Relaxed point defects in RaHfO3 (Pm-3m)

Each is one defect in a periodic cell, named by the atoms that it adds and removes. Nearby atoms may have rearranged, and its site needn't be the most stable one. Unless it was free, the lattice is the bulk crystal's, which may come from another functional.

Hf in place of one O atom (Hf13O35Ra12, charge +6), loosely relaxed in r2SCAN:
60
Lattice="4.2179 8.4358 4.2179 4.2179 4.2179 -8.4358 -4.2179 8.4358 -4.2179" pbc="T T T"
O 2.164 8.426 -10.448
Hf 0.349 12.313 -10.1
O 1.583 11.128 -8.856
O -1.956 10.564 -8.468
O 2.227 6.301 -8.367
Ra 0.105 8.536 -8.364
Ra 4.208 12.675 -8.362
Ra -0.166 12.89 -7.521
O 4.252 19.014 -6.702
Hf -2.11 10.507 -6.387
O 4.174 10.575 -6.401
O 4.223 14.81 -6.351
O 2.181 16.86 -6.397
O 0.13 6.277 -6.288
Hf 2.129 6.365 -6.268
O -2.045 8.446 -6.284
O 6.281 8.389 -6.26
O 2.203 8.465 -6.339
Hf 6.271 10.553 -6.315
O 6.295 12.664 -6.341
Hf 6.33 14.764 -6.318
O 2.506 4.184 -6.221
O 0.049 10.566 -6.238
O 2.15 12.752 -6.246
O 0.1 14.918 -6.151
Hf 2.133 10.592 -6.117
O 4.458 6.013 -5.973
Hf 2.217 14.842 -5.98
O -2.134 10.644 -4.292
Ra 0.13 4.171 -4.225
O -1.958 6.236 -4.235
Ra 0.077 8.444 -4.246
Ra 4.19 8.452 -4.177
O 2.152 10.559 -4.172
O 6.241 10.57 -4.228
Ra 4.301 12.668 -4.158
O 2.14 6.389 -4.132
Ra 0.036 12.746 -4.05
O 2.25 14.852 -4.094
O -2.129 8.457 -2.482
Hf -2.021 10.618 -2.402
Hf -1.904 6.145 -2.255
Hf 6.274 10.456 -2.157
O 4.255 10.577 -2.069
O 2.133 12.665 -2.119
O 0.031 14.754 -2.085
O 2.03 4.258 -1.985
O 0.024 6.381 -1.976
Hf 2.056 6.48 -1.991
O 2.102 8.498 -2.038
O -0.045 10.54 -2.027
Hf 2.131 10.588 -2.012
Hf 2.175 14.748 -2.032
Ra 0.032 4.217 -0.001
Ra 4.193 8.464 0.047
O 2.112 10.602 0.035
Ra 0.033 12.68 -0.025
O 2.106 6.363 0.053
O 4.244 10.533 2.053
Ra 4.159 8.444 3.819

Hf in place of one O atom (Hf13O35Ra12, charge -2), loosely relaxed in r2SCAN:
60
Lattice="4.2179 8.4358 4.2179 4.2179 4.2179 -8.4358 -4.2179 8.4358 -4.2179" pbc="T T T"
Hf 2.056 10.629 -10.553
Hf 2.053 14.739 -10.553
Hf -0.001 12.777 -10.549
Ra 4.193 16.899 -8.453
Ra 0.028 8.46 -8.429
O 2.109 10.563 -8.396
Ra 4.197 12.693 -8.434
O 2.174 14.815 -8.375
Ra 0.011 12.712 -7.922
Hf 2.163 6.306 -6.324
O 2.211 8.438 -6.316
O 6.237 8.442 -6.341
O 0.03 10.494 -6.264
Hf 2.145 10.524 -6.308
Hf 6.294 10.534 -6.347
Hf -2.087 10.567 -6.331
O 4.218 10.577 -6.322
Hf 2.142 14.825 -6.303
O 4.215 14.79 -6.331
Hf 6.293 14.833 -6.347
O 2.111 16.884 -6.292
O 4.214 18.876 -6.333
O 2.134 12.662 -6.244
O -2.066 10.566 -4.257
O 6.32 10.555 -4.257
O 6.259 14.811 -4.278
O 2.133 2.162 -4.202
Ra -0.011 4.258 -4.212
O 2.048 6.375 -4.156
Ra 0.009 8.444 -4.219
Ra 4.237 8.438 -4.177
O 2.139 10.535 -4.207
Ra 4.241 12.671 -4.215
O 2.144 14.774 -4.218
Ra -0.012 12.648 -4.147
O -0.023 14.728 -2.197
O 2.128 16.889 -2.206
O 0.006 6.328 -2.087
Hf 2.04 6.37 -2.091
O -1.9 8.466 -2.121
O 2.099 8.455 -2.072
O 4.193 10.543 -2.093
O 0.042 10.571 -2.126
Hf 2.111 10.564 -2.106
Hf 6.377 10.634 -2.096
O 2.112 12.672 -2.129
O 6.115 12.693 -2.092
Hf 2.158 14.76 -2.126
O 4.185 14.787 -2.113
O 2.093 4.241 -2.03
O 4.217 6.381 -2.021
Ra 4.225 8.474 -0.075
Ra -0.024 4.219 -0.033
O 2.063 6.339 0.011
O 2.084 10.586 -0.016
O 2.1 14.795 -0.039
O 2.081 8.455 2.033
O 4.216 10.602 2.027
O 2.097 12.667 2.081
Ra 4.223 8.488 3.699

Hf in place of one O atom (Hf13O35Ra12, charge +3, atomic moments summing to 0.8 μB), loosely relaxed in r2SCAN:
60
Lattice="4.2179 8.4358 4.2179 4.2179 4.2179 -8.4358 -4.2179 8.4358 -4.2179" pbc="T T T"
O 0.058 10.855 -10.521
Hf 0.327 13.166 -10.151
O 1.494 14.376 -8.899
Ra 4.162 12.679 -8.455
Ra 0.005 8.491 -8.422
O -2.095 10.529 -8.424
O 2.106 10.597 -8.426
Ra -0.157 12.454 -7.632
O 4.152 14.787 -6.476
Hf 2.004 6.401 -6.368
Hf 6.283 10.575 -6.367
Hf 6.254 14.795 -6.372
O 2.174 16.898 -6.39
O 2.386 4.305 -6.262
O 2.186 8.429 -6.338
O 6.331 8.478 -6.312
Hf -2.215 10.458 -6.32
Hf 2.175 10.51 -6.28
O 4.223 10.549 -6.313
O 2.125 12.684 -6.255
O 6.268 16.906 -6.331
O 0.016 10.42 -6.221
O 0.012 14.784 -6.246
Hf 2.102 14.79 -6.176
O -2.069 10.635 -4.299
Ra 0.021 4.232 -4.199
O 2.152 6.351 -4.222
Ra 0.041 8.439 -4.235
Ra 4.237 8.41 -4.202
O 2.159 10.535 -4.205
O 6.363 10.611 -4.214
Ra 4.23 12.645 -4.228
O 2.156 14.811 -4.227
O 6.233 14.782 -4.249
Ra 0.052 12.718 -4.143
O -2.052 8.438 -2.408
Hf -1.905 10.716 -2.329
O 2.099 12.667 -2.16
O -0.009 14.772 -2.167
Hf -2.076 6.316 -2.111
O -0.01 6.378 -2.118
Hf 2.056 6.394 -2.087
O 2.149 8.464 -2.093
O 0.075 10.546 -2.063
Hf 2.176 10.567 -2.107
O 4.295 10.64 -2.1
Hf 6.359 10.582 -2.111
Hf 2.107 14.737 -2.069
O 4.196 14.727 -2.099
O 2.073 16.854 -2.1
O 1.985 4.237 -2.033
Ra -0.024 4.222 -0.048
O 2.066 6.363 0.003
Ra 4.18 8.463 -0.038
O 2.138 10.597 -0.013
Ra 0.031 12.715 -0.007
O 2.079 14.691 -0.023
O 2.065 8.466 2.065
O 4.173 10.528 2.1
Ra 4.118 8.384 3.867

Hf in place of one O atom (Hf13O35Ra12, charge +1, atomic moments summing to 2.4 μB), loosely relaxed in r2SCAN:
60
Lattice="4.2179 8.4358 4.2179 4.2179 4.2179 -8.4358 -4.2179 8.4358 -4.2179" pbc="T T T"
O 0 10.663 -10.554
Hf -0.001 12.896 -10.535
Ra -0.003 8.495 -8.433
O -2.079 10.589 -8.431
O 2.095 10.567 -8.416
Ra 4.202 12.681 -8.425
O 2.171 14.812 -8.404
Ra 0.025 12.684 -7.885
Hf 6.276 10.528 -6.363
Hf 6.285 14.82 -6.35
Hf 2.041 6.39 -6.332
O 2.15 8.439 -6.322
O 6.285 8.438 -6.333
O 0.016 10.536 -6.279
Hf 2.15 10.528 -6.293
O 4.214 10.541 -6.324
Hf -2.104 10.56 -6.318
O 2.131 12.666 -6.263
Hf 2.158 14.821 -6.302
O 4.221 14.796 -6.333
O 2.136 16.903 -6.307
O 6.301 16.902 -6.343
Ra 0.013 4.23 -4.212
O 2.043 6.376 -4.188
Ra 4.22 8.406 -4.2
Ra -0.025 8.462 -4.209
O 2.135 10.532 -4.209
O -2.063 10.574 -4.234
O 6.338 10.563 -4.24
Ra 0.016 12.677 -4.164
Ra 4.24 12.661 -4.229
O 2.142 14.786 -4.219
O 6.26 14.813 -4.249
O -0.015 14.744 -2.183
O 2.113 16.883 -2.162
O 2.108 4.234 -2.067
Hf -2.085 6.337 -2.104
O -0.011 6.324 -2.094
Hf 2.055 6.377 -2.093
O 4.223 6.367 -2.057
O -2.023 8.435 -2.107
O 2.102 8.448 -2.077
O 0.036 10.538 -2.116
O 4.223 10.53 -2.1
Hf -2.041 10.604 -2.1
Hf 2.12 10.555 -2.106
Hf 6.3 10.561 -2.112
O 2.11 12.66 -2.128
O 6.237 12.656 -2.113
Hf 2.143 14.737 -2.134
O 4.187 14.749 -2.111
Ra 4.208 8.447 -0.068
Ra -0.009 4.182 -0.019
O 2.066 6.327 0.002
O 2.099 10.588 -0.008
Ra 0.008 12.71 0.002
O 2.092 14.787 -0.018
O 2.086 8.449 2.045
O 4.214 10.573 2.073
Ra 4.194 8.409 3.659

Hf in place of one O atom (Hf13O35Ra12, charge +5, atomic moments summing to 0.4 μB), loosely relaxed in r2SCAN:
60
Lattice="4.2179 8.4358 4.2179 4.2179 4.2179 -8.4358 -4.2179 8.4358 -4.2179" pbc="T T T"
O 2.16 8.429 -10.443
Hf 0.364 12.363 -10.094
O 1.592 11.131 -8.858
O 2.206 6.296 -8.379
Ra 0.082 8.526 -8.37
O -1.967 10.568 -8.441
Ra 4.167 12.695 -8.371
Ra -0.154 12.876 -7.527
O 4.259 19.046 -6.688
O 4.177 10.571 -6.403
O 0.118 6.273 -6.301
Hf 2.144 6.362 -6.281
O -2.046 8.443 -6.283
O 6.285 8.409 -6.273
O 2.202 8.455 -6.345
Hf -2.107 10.513 -6.347
Hf 6.273 10.564 -6.316
O 6.301 12.667 -6.34
O 4.239 14.806 -6.314
Hf 6.328 14.765 -6.315
O 2.197 16.882 -6.348
O 2.489 4.175 -6.203
O 0.049 10.557 -6.228
O 2.146 12.712 -6.193
O 4.367 6.031 -6.147
Hf 2.14 10.587 -6.108
Hf 2.217 14.837 -6.063
O 0.068 14.911 -6.139
O -2.121 10.634 -4.255
Ra 0.132 4.176 -4.22
O -1.962 6.224 -4.248
Ra 0.071 8.445 -4.241
Ra 4.229 8.42 -4.167
O 2.173 10.531 -4.164
O 6.245 10.571 -4.22
Ra 4.289 12.673 -4.168
O 2.144 6.386 -4.136
Ra 0.037 12.742 -4.05
O 2.222 14.833 -4.13
O -2.128 8.453 -2.507
Hf -1.916 6.152 -2.262
Hf -2.011 10.634 -2.315
Hf 6.282 10.476 -2.138
O -0.003 10.557 -2.076
O 4.264 10.583 -2.061
O 2.139 12.662 -2.127
Hf 2.184 14.746 -2.06
O 0.026 14.758 -2.089
O 2.029 4.257 -1.97
O 0.019 6.382 -1.982
Hf 2.06 6.48 -1.981
O 2.106 8.496 -2.03
Hf 2.137 10.586 -2.017
Ra 0.046 4.202 0.011
Ra 4.218 8.463 0.037
O 2.111 10.606 0.037
Ra 0.015 12.67 -0.02
O 2.107 6.361 0.057
O 4.245 10.535 2.066
Ra 4.169 8.446 3.825

Hf in place of one O atom (Hf13O35Ra12, charge -1, atomic moments summing to 0.8 μB), loosely relaxed in r2SCAN:
60
Lattice="4.2179 8.4358 4.2179 4.2179 4.2179 -8.4358 -4.2179 8.4358 -4.2179" pbc="T T T"
Hf 2.063 10.604 -10.55
Hf -0.002 12.787 -10.554
Hf 2.075 14.767 -10.546
Ra 0.023 8.463 -8.422
O -2.073 10.595 -8.424
O 2.099 10.568 -8.404
Ra 4.196 12.694 -8.438
O 2.167 14.811 -8.382
Ra 0.025 12.727 -7.897
Hf 6.287 10.53 -6.354
Hf 6.288 14.833 -6.352
Hf 2.141 6.336 -6.324
O 2.205 8.441 -6.319
O 6.236 8.443 -6.337
O 0.024 10.498 -6.271
Hf 2.149 10.526 -6.301
Hf -2.087 10.568 -6.33
O 4.216 10.576 -6.32
Hf 2.149 14.831 -6.298
O 4.219 14.795 -6.334
O 2.106 16.884 -6.295
O 4.216 18.869 -6.335
O 2.128 12.665 -6.249
O -2.064 10.577 -4.258
O 6.258 14.811 -4.27
Ra -0.001 4.253 -4.216
O 2.049 6.383 -4.165
Ra 4.232 8.438 -4.171
Ra 0.002 8.452 -4.212
O 2.136 10.535 -4.208
O 6.334 10.564 -4.25
Ra 4.239 12.67 -4.214
O 2.147 14.779 -4.213
Ra -0.007 12.653 -4.147
O -0.022 14.726 -2.198
O 2.114 16.888 -2.179
O 2.109 4.242 -2.056
O 0.001 6.334 -2.092
Hf 2.041 6.378 -2.088
O -1.962 8.466 -2.111
O 2.102 8.456 -2.071
O 0.036 10.552 -2.126
Hf 2.112 10.563 -2.105
O 4.202 10.55 -2.094
Hf 6.369 10.609 -2.103
O 2.11 12.669 -2.127
O 6.176 12.69 -2.107
Hf 2.154 14.752 -2.13
O 4.185 14.769 -2.104
O 4.216 6.383 -2.019
Ra 4.221 8.47 -0.072
Ra -0.021 4.215 -0.039
O 2.06 6.335 0.007
O 2.09 10.585 -0.014
Ra -0.021 12.677 -0.027
O 2.088 14.794 -0.03
O 2.088 8.454 2.039
O 4.224 10.597 2.04
O 2.11 12.666 2.079
Ra 4.207 8.458 3.674

Hf in place of one Ra atom (Hf13O36Ra11, charge +2), loosely relaxed in r2SCAN:
60
Lattice="4.2179 8.4358 4.2179 4.2179 4.2179 -8.4358 -4.2179 8.4358 -4.2179" pbc="T T T"
Hf 2.086 14.717 -10.564
O 0.035 10.457 -10.454
O 2.134 12.651 -10.51
O 2.144 16.907 -10.476
Ra -0.003 8.438 -8.432
O 2.151 10.545 -8.429
Ra 0.008 12.639 -8.444
O 2.089 14.759 -8.443
O 2.421 4.256 -6.664
O 4.237 6.365 -6.41
O -1.971 8.429 -6.381
O 2.112 8.412 -6.378
Hf 2.099 10.547 -6.356
Hf 2.078 14.769 -6.356
O 4.244 14.783 -6.358
O 2.1 16.922 -6.412
Hf 2.117 6.374 -6.274
O 4.245 10.546 -6.272
O -0.007 10.551 -6.348
O 2.114 12.659 -6.342
O -0.002 14.747 -6.325
Hf -2.107 10.489 -6.236
O 6.35 12.669 -6.106
Hf 7.464 12.848 -4.428
O 6.634 10.88 -4.264
Ra -0.009 4.262 -4.246
O 2.149 6.264 -4.244
Ra -0.017 8.438 -4.202
Ra 4.208 8.43 -4.207
O 2.091 10.531 -4.227
O -1.979 10.591 -4.194
Ra 0.011 12.648 -4.225
Ra 4.03 12.667 -4.21
O 6.362 14.54 -4.236
O 2.124 14.791 -4.241
O 4.285 10.624 -2.2
O -1.991 4.175 -2.091
O 2.019 4.183 -2.088
Hf 2.09 6.312 -2.105
Hf -2.133 6.377 -2.138
O 0.015 6.353 -2.126
O 2.148 8.429 -2.128
O 0.032 10.535 -2.057
Hf 2.104 10.537 -2.144
Hf 6.374 10.542 -2.088
O 2.083 12.654 -2.108
O 4.27 14.682 -2.103
Hf 2.077 14.813 -2.077
O 0.011 14.863 -2.134
Ra 0 4.215 -0.006
O 2.107 6.364 0.015
Ra -0.018 8.427 -0.025
Ra 4.245 8.425 -0.014
O 2.226 10.508 0.02
O 6.259 10.599 -0.019
Ra 0 12.701 -0.034
O 2.128 14.733 0.003
Hf 2.039 10.627 2.014
Hf 2.103 6.268 2.056
O 4.177 10.101 2.538

Hf in place of one Ra atom (Hf13O36Ra11, charge +1, atomic moments summing to 0.6 μB), loosely relaxed in r2SCAN:
60
Lattice="4.2179 8.4358 4.2179 4.2179 4.2179 -8.4358 -4.2179 8.4358 -4.2179" pbc="T T T"
Hf 2.065 14.714 -10.574
O 2.129 8.418 -10.519
O 0.013 10.503 -10.509
O 2.117 16.892 -10.499
Ra 0.005 8.433 -8.428
O 2.134 10.54 -8.439
Ra 0.016 12.647 -8.432
O 2.131 14.77 -8.434
O -2.03 8.442 -6.393
O 2.126 8.424 -6.373
Hf 2.094 10.551 -6.362
O 2.123 16.888 -6.368
Hf 2.117 6.395 -6.266
O 4.228 6.374 -6.284
Hf -2.144 10.518 -6.267
O 0.018 10.54 -6.342
O 4.255 10.571 -6.299
O 2.114 12.655 -6.337
O 4.259 14.74 -6.308
O 0.012 14.778 -6.335
Hf 2.103 14.756 -6.347
O 2.124 2.141 -4.237
Ra 0.005 4.238 -4.23
O -2.034 6.261 -4.221
O 2.12 6.301 -4.235
Ra 4.229 8.44 -4.209
Ra -0.046 8.451 -4.207
O 2.114 10.531 -4.231
O -2.046 10.613 -4.211
O 6.515 10.741 -4.223
Ra 0.004 12.639 -4.236
Ra 4.039 12.673 -4.205
Hf 7.331 12.652 -4.23
O 6.522 14.569 -4.221
O 2.114 14.775 -4.232
O 6.519 12.655 -2.309
O 0.013 2.145 -2.155
Hf -2.144 6.382 -2.151
O 2.124 4.228 -2.108
O 0.015 6.324 -2.113
Hf 2.101 6.319 -2.114
O 2.132 8.432 -2.128
O 0.014 10.547 -2.105
Hf 2.09 10.534 -2.133
O 4.261 10.571 -2.139
O 2.116 12.644 -2.114
O 0.009 14.738 -2.147
O 4.269 14.738 -2.144
Hf 2.063 14.812 -2.068
O -2.039 8.439 -2.045
Hf 6.343 10.485 -2.035
Ra 0.001 4.205 -0.035
O 2.113 6.363 0.011
Ra -0.02 8.432 -0.025
Ra 4.232 8.427 0.023
O 2.122 10.508 0.005
Ra 0.001 12.672 -0.039
Hf 2.109 6.253 2.042
Hf 2.121 10.617 2.033
O 2.301 8.436 2.299
